Relaxed point defects in CuGaSnSe4 (I-4)

Each is one defect in a periodic cell, named by the atoms that it adds and removes. Nearby atoms may have rearranged, and its site needn't be the most stable one. Unless it was free, the lattice is the bulk crystal's, which may come from another functional.

One Se vacancy (Cu8Ga8Se31Sn8, charge -2), relaxed in r2SCAN:
55
Lattice="-11.2181 0 0 0 -11.2181 0 -5.6091 -5.6091 11.1899" pbc="T T T"
Ga -8.412 -8.419 0.005
Ga -2.701 -2.834 0.017
Cu -0.02 -0.046 0.023
Se -1.537 -6.898 1.338
Se -4.074 -9.97 1.389
Se -9.709 -9.945 1.397
Se -7.135 -6.901 1.416
Se -9.644 -4.375 1.387
Se -4.097 -4.347 1.373
Se -7.142 -1.31 1.353
Se -1.524 -1.29 1.476
Sn -11.325 -8.466 2.773
Sn -5.611 -8.459 2.785
Sn -11.139 -2.801 2.838
Sn -5.619 -2.832 2.772
Se -4.145 -12.515 4.206
Se -12.751 -9.969 4.196
Se -7.154 -9.97 4.205
Se -9.791 -6.906 4.168
Se -4.099 -6.93 4.206
Se -12.745 -4.333 4.195
Se -7.124 -4.32 4.236
Se -9.741 -12.509 4.295
Cu -8.173 -8.155 5.318
Cu -8.369 -13.973 5.617
Cu -2.798 -14.001 5.582
Cu -2.798 -8.46 5.566
Ga -11.263 -5.619 5.61
Ga -5.597 -5.625 5.596
Ga -5.672 -11.296 5.669
Ga -10.903 -10.793 5.844
Se -12.488 -12.67 6.898
Se -4.338 -9.722 6.975
Se -12.515 -7.165 6.997
Se -6.884 -7.169 7.014
Se -9.927 -4.104 6.961
Se -4.331 -4.084 6.974
Se -6.984 -12.659 7.109
Sn -8.733 -10.845 8.197
Sn -14.022 -11.294 8.332
Sn -14.027 -5.606 8.404
Sn -8.452 -5.631 8.394
Se -9.937 -12.757 9.745
Se -6.924 -15.366 9.817
Se -12.483 -15.31 9.809
Se -15.542 -12.76 9.8
Se -12.505 -9.76 9.752
Se -9.907 -7.187 9.814
Se -15.554 -7.148 9.791
Se -6.83 -9.682 9.854
Ga -8.479 -14 11.128
Cu -11.208 -11.274 11.155
Cu -16.807 -11.234 11.188
Ga -14.023 -8.466 11.153
Cu -11.208 -5.633 11.173

One Se vacancy (Cu8Ga8Se31Sn8, charge -1, atomic moments summing to 0.7 μB), relaxed in r2SCAN:
55
Lattice="-11.2181 0 0 0 -11.2181 0 -5.6091 -5.6091 11.1899" pbc="T T T"
Ga -8.427 -8.413 0.006
Cu -0.018 -0.022 0.014
Se -9.695 -9.958 1.401
Se -4.075 -9.952 1.385
Se -7.14 -6.889 1.4
Se -1.536 -6.912 1.387
Se -4.094 -4.352 1.383
Se -9.698 -4.348 1.363
Se -7.14 -1.303 1.378
Se -1.542 -1.285 1.422
Sn -11.27 -8.468 2.796
Sn -5.603 -8.431 2.768
Sn -11.179 -2.78 2.802
Sn -5.607 -2.827 2.779
Se -4.138 -12.496 4.209
Se -7.14 -9.936 4.197
Se -9.771 -6.871 4.172
Se -4.077 -6.934 4.202
Se -12.729 -4.3 4.197
Se -7.101 -4.336 4.227
Se -9.689 -12.534 4.264
Se -12.632 -9.977 4.33
Cu -8.099 -8.073 5.288
Cu -8.359 -14.011 5.621
Cu -2.812 -13.997 5.576
Cu -2.798 -8.459 5.575
Ga -11.25 -5.593 5.614
Ga -5.574 -5.628 5.597
Ga -5.67 -11.271 5.656
Ga -10.975 -11.117 5.861
Se -12.516 -12.766 6.997
Se -4.336 -9.711 6.979
Se -6.845 -7.158 7.036
Se -12.507 -7.149 6.99
Se -9.924 -4.089 6.976
Se -4.315 -4.084 6.979
Se -6.984 -12.66 7.088
Sn -8.787 -10.921 8.097
Sn -14.044 -11.261 8.363
Sn -14.02 -5.609 8.397
Sn -8.434 -5.622 8.391
Se -9.931 -12.722 9.743
Se -12.506 -15.325 9.823
Se -6.919 -15.342 9.81
Se -15.56 -12.74 9.811
Se -6.955 -9.753 9.78
Se -12.51 -9.742 9.765
Se -9.921 -7.163 9.797
Se -15.544 -7.127 9.796
Ga -8.46 -13.983 11.132
Cu -11.211 -11.254 11.158
Cu -5.653 -11.216 11.172
Ga -8.36 -8.454 11.178
Ga -14.022 -8.44 11.166
Cu -11.21 -5.635 11.183

One Ga vacancy (Cu8Ga7Se32Sn8, charge -3), relaxed in r2SCAN:
55
Lattice="-11.2181 0 0 0 -11.2181 0 -5.6091 -5.6091 11.1899" pbc="T T T"
Cu -0.014 -11.222 0.025
Ga -8.469 -8.419 0.037
Cu -0.004 -5.609 0.002
Ga -2.762 -2.804 0.033
Se -9.736 -9.919 1.447
Se -4.044 -9.935 1.364
Se -7.104 -6.908 1.388
Se -1.532 -6.875 1.373
Se -9.683 -4.348 1.375
Se -4.113 -4.32 1.401
Se -7.154 -1.276 1.352
Se -1.488 -1.314 1.441
Sn -5.584 -8.448 2.786
Sn -5.634 -2.768 2.789
Sn -11.363 -8.472 2.896
Sn -11.081 -2.756 2.891
Se -4.097 -12.52 4.214
Se -7.117 -9.908 4.214
Se -9.727 -6.886 4.161
Se -4.094 -6.924 4.223
Se -12.715 -4.322 4.171
Se -7.122 -4.293 4.219
Se -9.825 -12.469 4.363
Se -12.59 -9.972 4.4
Cu -8.418 -13.945 5.544
Cu -2.803 -8.486 5.544
Cu -13.967 -14.028 5.629
Ga -5.61 -11.219 5.619
Cu -8.467 -8.384 5.621
Ga -11.223 -5.614 5.568
Ga -5.614 -5.614 5.582
Se -12.482 -12.642 6.839
Se -9.958 -9.779 6.805
Se -6.89 -12.721 7.024
Se -4.339 -9.71 7.019
Se -12.496 -7.146 6.988
Se -6.883 -7.138 6.981
Se -9.942 -4.077 6.971
Se -4.33 -4.086 6.959
Sn -13.992 -11.359 8.294
Sn -8.465 -11.056 8.277
Sn -13.991 -5.582 8.366
Sn -8.451 -5.628 8.361
Se -9.896 -12.676 9.74
Se -12.517 -15.283 9.832
Se -6.923 -15.346 9.794
Se -15.566 -12.742 9.832
Se -12.549 -9.75 9.752
Se -6.882 -9.697 9.833
Se -15.515 -7.084 9.8
Se -9.919 -7.139 9.828
Ga -8.415 -13.967 11.147
Cu -11.217 -11.213 11.149
Cu -11.214 -16.815 11.174
Ga -14.025 -8.457 11.158

One Ga vacancy (Cu8Ga7Se32Sn8, charge -2, atomic moments summing to 0.8 μB), relaxed in r2SCAN:
55
Lattice="-11.2181 0 0 0 -11.2181 0 -5.6091 -5.6091 11.1899" pbc="T T T"
Cu -0.017 -11.221 0.03
Ga -8.47 -8.414 0.027
Ga -2.768 -2.811 0.023
Se -9.736 -9.917 1.442
Se -4.046 -9.918 1.368
Se -7.105 -6.908 1.385
Se -1.528 -6.888 1.363
Se -9.705 -4.335 1.362
Se -4.115 -4.315 1.402
Se -7.144 -1.297 1.363
Se -1.499 -1.315 1.435
Sn -5.584 -8.431 2.788
Sn -5.623 -2.78 2.809
Sn -11.351 -8.468 2.876
Sn -11.094 -2.751 2.881
Se -4.081 -12.504 4.214
Se -7.121 -9.924 4.188
Se -9.717 -6.886 4.161
Se -4.067 -6.923 4.211
Se -12.726 -4.323 4.166
Se -7.129 -4.321 4.207
Se -9.795 -12.481 4.335
Se -12.52 -9.96 4.465
Cu -8.418 -13.971 5.523
Cu -2.784 -8.492 5.541
Cu -13.967 -14.022 5.634
Ga -5.609 -11.216 5.611
Cu -8.445 -8.398 5.606
Ga -11.227 -5.607 5.559
Ga -5.598 -5.621 5.563
Se -12.481 -12.68 6.896
Se -9.974 -9.672 6.873
Se -6.916 -12.708 7.005
Se -4.326 -9.722 7.017
Se -12.522 -7.111 6.99
Se -6.885 -7.141 6.981
Se -9.925 -4.093 6.963
Se -4.329 -4.089 6.966
Sn -13.987 -11.348 8.325
Sn -8.493 -11.096 8.295
Sn -14.004 -5.573 8.399
Sn -8.451 -5.633 8.378
Se -9.935 -12.699 9.742
Se -12.503 -15.275 9.835
Se -6.909 -15.345 9.786
Se -15.58 -12.75 9.821
Se -12.534 -9.73 9.759
Se -6.897 -9.7 9.799
Se -15.54 -7.089 9.795
Se -9.936 -7.149 9.826
Ga -8.413 -13.971 11.127
Cu -11.215 -16.82 11.186
Cu -11.219 -11.208 11.153
Cu -5.625 -11.211 11.173
Ga -14.032 -8.448 11.151

One Sn vacancy (Cu8Ga8Se32Sn7, charge -4), relaxed in r2SCAN:
55
Lattice="-11.2181 0 0 0 -11.2181 0 -5.6091 -5.6091 11.1899" pbc="T T T"
Cu -5.535 -5.628 0.006
Ga -2.773 -2.897 0.021
Ga -8.426 -2.741 0.028
Cu -11.098 -0.006 0.004
Ga -8.48 -8.593 0.087
Ga -2.729 -8.249 0.07
Se -4.09 -9.9 1.343
Se -7.11 -6.94 1.34
Se -9.726 -4.322 1.345
Se -1.487 -1.318 1.348
Se -1.545 -6.824 1.435
Se -7.215 -1.187 1.448
Se -9.757 -9.917 1.458
Se -3.946 -4.48 1.462
Sn -5.593 -2.825 2.715
Sn -5.605 -8.42 2.776
Sn -11.213 -2.817 2.809
Se -12.688 -9.836 4.083
Se -9.712 -6.898 4.108
Se -4.08 -12.486 4.163
Se -7.163 -4.327 4.161
Se -9.759 -12.521 4.259
Se -7.118 -9.873 4.259
Se -4.122 -6.945 4.27
Se -12.678 -4.297 4.283
Ga -11.412 -11.114 5.472
Ga -11.038 -5.697 5.514
Cu -14.019 -13.97 5.591
Ga -5.579 -11.221 5.575
Cu -13.989 -8.538 5.56
Cu -8.456 -8.273 5.562
Ga -5.673 -5.607 5.578
Cu -8.438 -2.838 5.596
Se -9.934 -9.688 6.885
Se -12.507 -7.14 6.921
Se -12.487 -12.724 7.023
Se -6.891 -12.75 6.965
Se -4.337 -9.717 7.03
Se -9.959 -4.077 7.043
Se -4.334 -4.081 6.953
Se -6.892 -7.111 7.054
Sn -8.47 -11.204 8.317
Sn -13.985 -5.619 8.326
Sn -14.023 -11.244 8.434
Sn -8.425 -5.574 8.441
Se -12.506 -15.296 9.741
Se -9.931 -12.76 9.735
Se -6.907 -9.689 9.698
Se -15.519 -7.147 9.725
Se -6.907 -15.343 9.893
Se -15.508 -12.719 9.884
Se -12.502 -9.7 9.866
Se -9.92 -7.144 9.865
Cu -11.272 -16.813 11.186
Cu -5.724 -11.23 11.169

One Sn vacancy (Cu8Ga8Se32Sn7, charge -3, atomic moments summing to 0.7 μB), relaxed in r2SCAN:
55
Lattice="-11.2181 0 0 0 -11.2181 0 -5.6091 -5.6091 11.1899" pbc="T T T"
Cu -11.114 -11.201 0.003
Cu -5.662 -11.199 0.006
Ga -2.755 -2.896 0.016
Ga -8.431 -2.758 0.021
Ga -8.478 -8.565 0.088
Ga -2.756 -8.267 0.061
Se -9.77 -9.887 1.437
Se -4.091 -9.897 1.378
Se -7.111 -6.929 1.366
Se -1.591 -6.793 1.4
Se -3.913 -4.513 1.445
Se -9.729 -4.323 1.376
Se -1.483 -1.314 1.369
Se -7.222 -1.197 1.434
Sn -5.578 -2.841 2.654
Sn -5.607 -8.41 2.8
Sn -11.211 -2.808 2.833
Se -12.446 -9.568 4.102
Se -10.019 -7.239 4.104
Se -9.734 -12.488 4.249
Se -4.098 -12.515 4.172
Se -7.134 -9.883 4.249
Se -7.129 -4.294 4.185
Se -4.1 -6.929 4.27
Se -12.697 -4.321 4.264
Ga -11.324 -11.066 5.501
Cu -8.497 -8.258 5.55
Ga -11.122 -5.756 5.522
Cu -2.801 -13.997 5.58
Ga -5.596 -11.225 5.564
Cu -13.942 -8.543 5.567
Ga -5.642 -5.594 5.581
Cu -8.432 -2.809 5.587
Se -12.492 -12.673 6.949
Se -6.883 -12.751 6.976
Se -9.893 -9.697 6.969
Se -4.307 -9.713 6.978
Se -12.542 -7.123 7.004
Se -6.922 -7.11 6.997
Se -9.949 -4.143 6.95
Se -4.33 -4.076 6.974
Sn -14.016 -11.23 8.423
Sn -8.434 -11.236 8.374
Sn -14.011 -5.586 8.401
Sn -8.432 -5.587 8.434
Se -9.956 -12.79 9.706
Se -6.874 -9.681 9.7
Se -15.549 -7.15 9.745
Se -12.485 -15.267 9.751
Se -6.919 -15.336 9.87
Se -15.504 -12.714 9.86
Se -12.496 -9.702 9.861
Se -9.918 -7.143 9.873
Cu -11.145 -11.258 11.182
Cu -5.698 -11.241 11.171

One interstitial Se atom (Cu8Ga8Se33Sn8, charge -2), loosely relaxed in r2SCAN:
57
Lattice="-11.2181 0 0 0 -11.2181 0 -5.6091 -5.6091 11.1899" pbc="T T T"
Ga -8.447 -2.94 0.02
Se -11.475 -2.721 1.233
Se -9.754 -9.915 1.331
Se -4.129 -9.928 1.297
Se -1.535 -6.889 1.301
Se -4.097 -4.289 1.314
Se -7.128 -1.324 1.31
Se -1.886 -0.96 1.278
Se -7.021 -7.012 1.408
Se -9.334 -4.691 1.369
Sn -11.261 -8.4 2.749
Sn -5.607 -2.803 2.748
Sn -5.534 -8.467 2.986
Sn -10.578 -3.407 3.534
Se -4.127 -12.535 4.222
Se -9.45 -12.225 4.242
Se -7.292 -10.079 4.163
Se -12.741 -9.906 4.196
Se -3.902 -6.689 4.178
Se -7.071 -4.318 4.22
Se -9.798 -6.939 4.271
Se -12.971 -4.601 4.301
Ga -11.139 -11.176 5.548
Cu -8.413 -13.998 5.569
Ga -5.722 -11.276 5.568
Cu -8.42 -8.47 5.581
Cu -2.838 -8.376 5.569
Ga -5.51 -5.579 5.589
Cu -2.825 -2.874 5.598
Ga -11.419 -5.754 5.688
Se -12.48 -12.745 6.879
Se -4.376 -9.714 6.905
Se -6.862 -7.145 6.912
Se -9.985 -4.136 6.908
Se -10.001 -9.636 7.035
Se -6.878 -12.788 7.063
Se -4.38 -4.046 7.074
Se -12.574 -7.271 7.151
Sn -14.018 -11.229 8.289
Sn -8.422 -5.609 8.291
Sn -8.44 -11.189 8.356
Sn -14.115 -5.654 8.439
Se -6.967 -15.196 9.627
Se -10.033 -7.093 9.605
Se -12.54 -15.311 9.74
Se -15.499 -12.748 9.731
Se -9.987 -12.71 9.738
Se -12.511 -9.732 9.721
Se -6.972 -9.722 9.83
Se -15.594 -7.092 9.936
Cu -5.793 -16.614 11.121
Ga -8.489 -14.021 11.122
Ga -8.534 -8.263 11.111
Cu -11.24 -5.611 11.094
Ga -13.982 -14.002 11.185
Cu -16.74 -11.256 11.188
Cu -11.253 -11.222 11.16

One interstitial Se atom (Cu8Ga8Se33Sn8, charge -1, atomic moments summing to 0.7 μB), loosely relaxed in r2SCAN:
57
Lattice="-11.2181 0 0 0 -11.2181 0 -5.6091 -5.6091 11.1899" pbc="T T T"
Cu -11.131 -5.66 0.025
Ga -8.425 -2.9 0.001
Se -11.437 -2.671 1.205
Se -4.11 -9.931 1.303
Se -1.539 -6.884 1.348
Se -9.296 -4.703 1.321
Se -4.095 -4.296 1.344
Se -7.146 -1.302 1.348
Se -1.873 -0.969 1.272
Se -9.752 -9.94 1.352
Se -7.044 -6.979 1.383
Sn -5.553 -8.454 2.834
Sn -11.268 -8.425 2.769
Sn -5.615 -2.804 2.757
Sn -10.503 -3.423 3.449
Se -4.107 -12.531 4.201
Se -9.582 -12.255 4.228
Se -7.153 -9.962 4.172
Se -12.766 -9.922 4.212
Se -4.044 -6.843 4.188
Se -7.083 -4.328 4.217
Se -9.785 -6.939 4.256
Se -12.823 -4.459 4.302
Cu -8.505 -2.81 5.511
Ga -5.661 -11.275 5.578
Ga -11.199 -11.182 5.599
Cu -8.419 -8.457 5.583
Cu -2.866 -8.424 5.589
Ga -5.576 -5.616 5.611
Cu -2.817 -2.844 5.599
Ga -11.378 -5.756 5.692
Se -12.501 -12.744 6.945
Se -10.004 -4.139 6.939
Se -6.922 -12.786 6.988
Se -4.387 -9.725 6.968
Se -9.984 -9.638 7.023
Se -6.891 -7.154 6.972
Se -4.364 -4.068 7.019
Se -12.579 -7.269 7.107
Sn -14.027 -11.226 8.345
Sn -8.428 -11.189 8.35
Sn -8.434 -5.596 8.328
Sn -14.085 -5.638 8.406
Se -6.956 -15.181 9.635
Se -10.05 -7.09 9.627
Se -12.529 -15.311 9.749
Se -9.976 -12.71 9.735
Se -12.487 -9.718 9.725
Se -15.521 -12.767 9.752
Se -6.975 -9.735 9.862
Se -15.564 -7.079 9.885
Cu -5.759 -16.623 11.097
Ga -8.461 -13.987 11.121
Ga -8.556 -8.277 11.122
Cu -11.251 -5.617 11.12
Ga -14.008 -14.041 11.18
Cu -11.227 -11.213 11.155

One interstitial Ga atom (Cu8Ga9Se32Sn8, charge +3), loosely relaxed in r2SCAN:
57
Lattice="-11.2181 0 0 0 -11.2181 0 -5.6091 -5.6091 11.1899" pbc="T T T"
Se -9.659 -9.935 1.329
Se -1.377 -6.911 1.277
Se -4.173 -4.231 1.274
Se -7.091 -1.211 1.311
Se -4.02 -9.944 1.362
Se -7.148 -6.843 1.36
Se -9.609 -4.297 1.38
Se -1.533 -1.204 1.371
Sn -5.667 -8.473 2.651
Sn -11.112 -2.677 2.664
Ga -2.77 -5.574 2.753
Sn -11.086 -8.476 2.854
Sn -5.678 -2.666 2.85
Se -9.659 -12.478 4.205
Se -4.053 -12.427 4.161
Se -12.7 -9.939 4.169
Se -7.105 -9.893 4.199
Se -4.098 -6.972 4.241
Se -9.633 -6.836 4.165
Se -7.119 -4.306 4.165
Se -12.651 -4.19 4.257
Cu -8.375 -14 5.574
Cu -2.85 -13.896 5.607
Ga -11.177 -11.194 5.604
Ga -5.575 -11.173 5.594
Cu -13.907 -8.467 5.609
Cu -8.383 -8.361 5.561
Ga -5.619 -5.473 5.638
Ga -11.132 -5.685 5.651
Se -12.452 -12.735 6.981
Se -6.847 -12.727 6.964
Se -9.905 -9.635 6.959
Se -4.303 -9.637 6.971
Se -12.466 -7.148 7.007
Se -6.828 -7.11 6.951
Se -9.919 -4.05 6.953
Se -4.289 -4.012 6.99
Sn -13.991 -11.186 8.341
Sn -8.372 -11.173 8.323
Sn -8.373 -5.58 8.334
Sn -13.991 -5.576 8.375
Se -15.527 -12.687 9.745
Se -9.919 -12.682 9.727
Se -12.466 -9.667 9.74
Se -6.835 -9.66 9.734
Se -9.903 -7.09 9.75
Se -12.47 -15.257 9.752
Se -6.86 -15.277 9.756
Se -15.52 -7.091 9.767
Cu -11.174 -16.768 11.115
Ga -8.476 -14.053 11.059
Ga -14.014 -13.987 11.119
Cu -11.277 -11.265 11.095
Cu -16.689 -11.062 11.102
Ga -13.974 -8.373 11.123
Ga -8.296 -8.311 11.068
Cu -5.601 -5.59 11.146

One interstitial Ga atom (Cu8Ga9Se32Sn8, charge +1), relaxed in r2SCAN:
57
Lattice="-11.2181 0 0 0 -11.2181 0 -5.6091 -5.6091 11.1899" pbc="T T T"
Se -9.716 -9.943 1.321
Se -1.422 -6.962 1.283
Se -4.195 -4.262 1.281
Se -7.109 -1.289 1.281
Se -4.046 -10.003 1.373
Se -7.154 -6.919 1.428
Se -9.642 -4.342 1.384
Se -1.545 -1.254 1.419
Ga -2.799 -5.604 2.785
Sn -5.698 -2.711 2.848
Sn -5.763 -8.641 2.886
Sn -11.133 -8.495 2.861
Sn -11.01 -2.63 2.877
Se -4.143 -12.452 4.218
Se -12.704 -9.956 4.229
Se -9.683 -6.896 4.219
Se -7.15 -4.293 4.218
Se -9.415 -12.209 4.313
Se -7.446 -10.195 4.303
Se -4.101 -6.931 4.261
Se -12.735 -4.259 4.263
Cu -8.385 -13.956 5.641
Cu -2.897 -13.954 5.618
Ga -5.734 -11.243 5.647
Cu -13.952 -8.458 5.628
Cu -8.457 -8.452 5.644
Ga -11.223 -5.7 5.64
Ga -5.601 -5.494 5.629
Ga -11.122 -11.169 5.658
Se -12.472 -12.754 6.941
Se -4.35 -9.696 6.947
Se -6.848 -7.138 6.917
Se -9.953 -4.079 6.933
Se -6.851 -12.796 7.137
Se -9.991 -9.616 7.137
Se -12.496 -7.168 7.061
Se -4.347 -4.023 7.055
Sn -14.027 -11.235 8.334
Sn -8.399 -5.616 8.318
Sn -8.42 -11.207 8.4
Sn -14.033 -5.598 8.415
Se -6.898 -15.316 9.748
Se -12.508 -9.719 9.741
Se -9.905 -7.134 9.743
Se -12.493 -15.303 9.786
Se -15.533 -12.746 9.761
Se -9.961 -12.727 9.781
Se -6.863 -9.706 9.786
Se -15.557 -7.125 9.79
Ga -8.532 -14.143 11.097
Cu -11.33 -11.312 11.137
Cu -16.729 -11.148 11.136
Ga -14.039 -8.473 11.139
Ga -8.287 -8.301 11.118
Cu -11.169 -5.6 11.124
Ga -13.996 -13.982 11.174
Cu -5.655 -5.633 11.161

One interstitial Ga atom (Cu8Ga9Se32Sn8, charge +2, atomic moments summing to 0.7 μB), relaxed in r2SCAN:
57
Lattice="-11.2181 0 0 0 -11.2181 0 -5.6091 -5.6091 11.1899" pbc="T T T"
Se -9.703 -9.957 1.344
Se -1.424 -6.955 1.307
Se -4.19 -4.269 1.306
Se -7.122 -1.268 1.311
Se -4.048 -10.009 1.391
Se -7.191 -6.893 1.407
Se -9.63 -4.338 1.395
Se -1.558 -1.226 1.406
Sn -5.748 -8.578 2.761
Ga -2.801 -5.608 2.818
Sn -11.066 -2.654 2.761
Sn -11.126 -8.499 2.876
Sn -5.707 -2.709 2.863
Se -4.12 -12.465 4.214
Se -12.711 -9.961 4.225
Se -9.677 -6.885 4.221
Se -7.152 -4.314 4.218
Se -9.556 -12.355 4.254
Se -7.28 -10.064 4.257
Se -4.136 -6.978 4.282
Se -12.691 -4.232 4.283
Cu -8.411 -13.986 5.621
Cu -2.885 -13.946 5.63
Ga -11.159 -11.206 5.65
Ga -5.669 -11.224 5.644
Cu -13.949 -8.477 5.637
Cu -8.429 -8.433 5.62
Ga -11.196 -5.709 5.675
Ga -5.633 -5.506 5.664
Se -12.474 -12.768 6.981
Se -4.341 -9.681 6.981
Se -6.858 -7.146 6.963
Se -9.952 -4.081 6.967
Se -4.339 -4.029 7.042
Se -6.869 -12.782 7.07
Se -9.961 -9.644 7.069
Se -12.498 -7.179 7.058
Sn -14.022 -11.229 8.348
Sn -8.403 -5.613 8.346
Sn -8.414 -11.212 8.384
Sn -14.03 -5.601 8.403
Se -12.501 -15.302 9.79
Se -6.898 -15.307 9.769
Se -15.549 -12.727 9.766
Se -9.957 -12.724 9.784
Se -12.5 -9.718 9.756
Se -6.865 -9.709 9.787
Se -15.55 -7.123 9.792
Se -9.916 -7.132 9.764
Ga -8.524 -14.122 11.107
Cu -11.325 -11.31 11.146
Ga -14.017 -8.441 11.14
Ga -8.303 -8.323 11.113
Cu -11.185 -5.595 11.137
Ga -14.032 -14.005 11.157
Cu -16.731 -11.138 11.153
Cu -5.638 -5.623 11.162

One interstitial Sn atom (Cu8Ga8Se32Sn9, charge +4), loosely relaxed in r2SCAN:
57
Lattice="-11.2181 0 0 0 -11.2181 0 -5.6091 -5.6091 11.1899" pbc="T T T"
Se -1.364 -7.034 1.23
Se -4.337 -4.192 1.229
Se -9.717 -10.004 1.337
Se -7.196 -1.231 1.305
Se -4.082 -10.011 1.398
Se -7.233 -6.9 1.391
Se -9.671 -4.343 1.399
Se -1.609 -1.239 1.399
Sn -5.781 -8.57 2.655
Sn -11.126 -2.671 2.662
Sn -2.851 -5.616 2.767
Sn -11.107 -8.568 2.909
Sn -5.822 -2.651 2.9
Se -9.691 -12.503 4.234
Se -4.145 -12.458 4.192
Se -12.764 -10.008 4.194
Se -7.199 -9.954 4.244
Se -9.687 -6.877 4.186
Se -7.206 -4.364 4.177
Se -4.232 -7.104 4.352
Se -12.654 -4.162 4.351
Cu -2.929 -13.911 5.641
Ga -11.235 -11.251 5.634
Ga -5.66 -11.217 5.646
Cu -8.465 -8.41 5.602
Cu -8.434 -2.83 5.601
Cu -13.962 -8.544 5.653
Ga -11.158 -5.76 5.72
Ga -5.731 -5.5 5.699
Se -12.516 -12.782 7.015
Se -6.914 -12.787 7.009
Se -9.984 -9.683 6.998
Se -4.374 -9.685 7.011
Se -12.538 -7.197 7.043
Se -6.906 -7.165 6.99
Se -9.986 -4.082 6.989
Se -4.36 -4.052 7.015
Sn -14.062 -11.237 8.37
Sn -8.452 -11.23 8.351
Sn -14.066 -5.619 8.406
Sn -8.439 -5.618 8.352
Se -12.527 -15.301 9.763
Se -6.925 -15.33 9.775
Se -15.596 -12.75 9.759
Se -10.003 -12.729 9.762
Se -12.541 -9.708 9.753
Se -6.91 -9.72 9.763
Se -15.608 -7.147 9.766
Se -9.978 -7.118 9.752
Ga -8.343 -8.308 11.045
Ga -8.575 -14.14 11.053
Ga -14.077 -14.044 11.132
Cu -11.383 -11.314 11.114
Cu -16.746 -11.136 11.118
Ga -14.06 -8.418 11.124
Cu -11.242 -5.586 11.134
Cu -5.668 -5.65 11.163

One interstitial Sn atom (Cu8Ga8Se32Sn9, charge +2), loosely relaxed in r2SCAN:
57
Lattice="-11.2181 0 0 0 -11.2181 0 -5.6091 -5.6091 11.1899" pbc="T T T"
Se -1.153 -1.617 0.901
Se -9.596 -4.478 1.344
Se -9.653 -9.96 1.405
Se -4.168 -9.965 1.375
Se -7.134 -6.911 1.381
Se -1.547 -6.885 1.395
Se -4.093 -4.393 1.423
Se -7.216 -1.327 1.371
Sn -11.081 -8.286 2.725
Sn -5.819 -2.987 2.714
Sn -11.108 -2.98 2.753
Sn -5.678 -8.395 2.865
Sn -2.501 -11.548 2.988
Se -9.719 -12.532 4.154
Se -7.199 -9.954 4.204
Se -4.128 -6.872 4.204
Se -9.609 -6.846 4.23
Se -7.225 -4.459 4.246
Se -12.734 -4.379 4.154
Se -4.459 -12.828 4.45
Se -12.503 -9.552 4.498
Cu -8.425 -8.424 5.637
Ga -11.211 -5.638 5.596
Cu -13.971 -2.94 5.605
Cu -8.482 -2.857 5.559
Ga -11.128 -11.272 5.668
Ga -5.784 -11.181 5.705
Cu -2.992 -8.282 5.724
Ga -5.633 -5.634 5.67
Se -12.518 -12.782 6.944
Se -6.925 -12.855 6.98
Se -4.382 -9.719 7.015
Se -12.464 -7.182 6.986
Se -9.977 -4.095 7.004
Se -4.305 -4.134 7.037
Se -9.889 -9.758 7.051
Se -6.893 -7.192 7.051
Sn -8.44 -11.379 8.406
Sn -14.034 -11.264 8.372
Sn -13.946 -5.645 8.38
Sn -8.446 -5.638 8.376
Se -15.51 -7.134 9.731
Se -12.458 -15.328 9.8
Se -6.917 -15.3 9.751
Se -15.534 -12.798 9.776
Se -9.993 -12.823 9.845
Se -6.938 -9.839 9.762
Se -12.496 -9.742 9.75
Se -9.979 -7.162 9.769
Cu -16.655 -16.656 11.012
Ga -8.526 -8.587 11.05
Ga -14.047 -8.476 11.118
Ga -13.987 -14.053 11.159
Ga -8.382 -14.032 11.174
Cu -16.812 -11.295 11.162
Cu -11.24 -11.229 11.174
Cu -11.295 -5.726 11.167

One interstitial Sn atom (Cu8Ga8Se32Sn9, charge +3, atomic moments summing to 0.7 μB), loosely relaxed in r2SCAN:
57
Lattice="-11.2181 0 0 0 -11.2181 0 -5.6091 -5.6091 11.1899" pbc="T T T"
Se -1.288 -7.121 1.118
Se -4.366 -4.156 1.202
Se -7.21 -1.23 1.322
Se -9.68 -10.026 1.351
Se -4.104 -9.996 1.406
Se -7.239 -6.904 1.385
Se -9.673 -4.332 1.399
Se -1.595 -1.243 1.399
Sn -5.8 -8.563 2.69
Sn -11.12 -2.667 2.693
Sn -2.8 -5.647 2.783
Sn -11.12 -8.568 2.86
Sn -5.791 -2.666 2.872
Se -9.668 -12.468 4.232
Se -4.147 -12.452 4.19
Se -12.76 -9.992 4.194
Se -7.227 -9.991 4.238
Se -9.709 -6.886 4.181
Se -7.208 -4.342 4.178
Se -4.327 -7.157 4.402
Se -12.584 -4.058 4.423
Ga -11.231 -11.24 5.629
Ga -5.664 -11.218 5.645
Cu -8.476 -8.423 5.588
Cu -8.436 -2.812 5.604
Cu -2.953 -13.89 5.662
Cu -13.975 -8.55 5.657
Ga -11.157 -5.702 5.698
Ga -5.752 -5.53 5.682
Se -12.507 -12.777 7.01
Se -6.916 -12.78 7.021
Se -9.987 -9.678 7.005
Se -4.374 -9.706 7.026
Se -12.538 -7.171 7.006
Se -6.925 -7.177 6.986
Se -9.953 -4.086 7.009
Se -4.378 -4.068 6.997
Sn -14.046 -11.244 8.366
Sn -8.454 -11.225 8.363
Sn -14.067 -5.617 8.388
Sn -8.443 -5.644 8.362
Se -6.929 -15.359 9.764
Se -12.533 -15.304 9.759
Se -15.582 -12.741 9.752
Se -9.995 -12.736 9.768
Se -12.541 -9.708 9.75
Se -6.921 -9.704 9.771
Se -15.598 -7.142 9.765
Se -9.988 -7.116 9.768
Ga -8.555 -14.157 11.055
Ga -14.083 -14.049 11.132
Cu -11.385 -11.326 11.109
Cu -16.728 -11.109 11.097
Ga -14.05 -8.417 11.125
Ga -8.377 -8.321 11.078
Cu -11.258 -5.588 11.148
Cu -5.651 -5.644 11.168
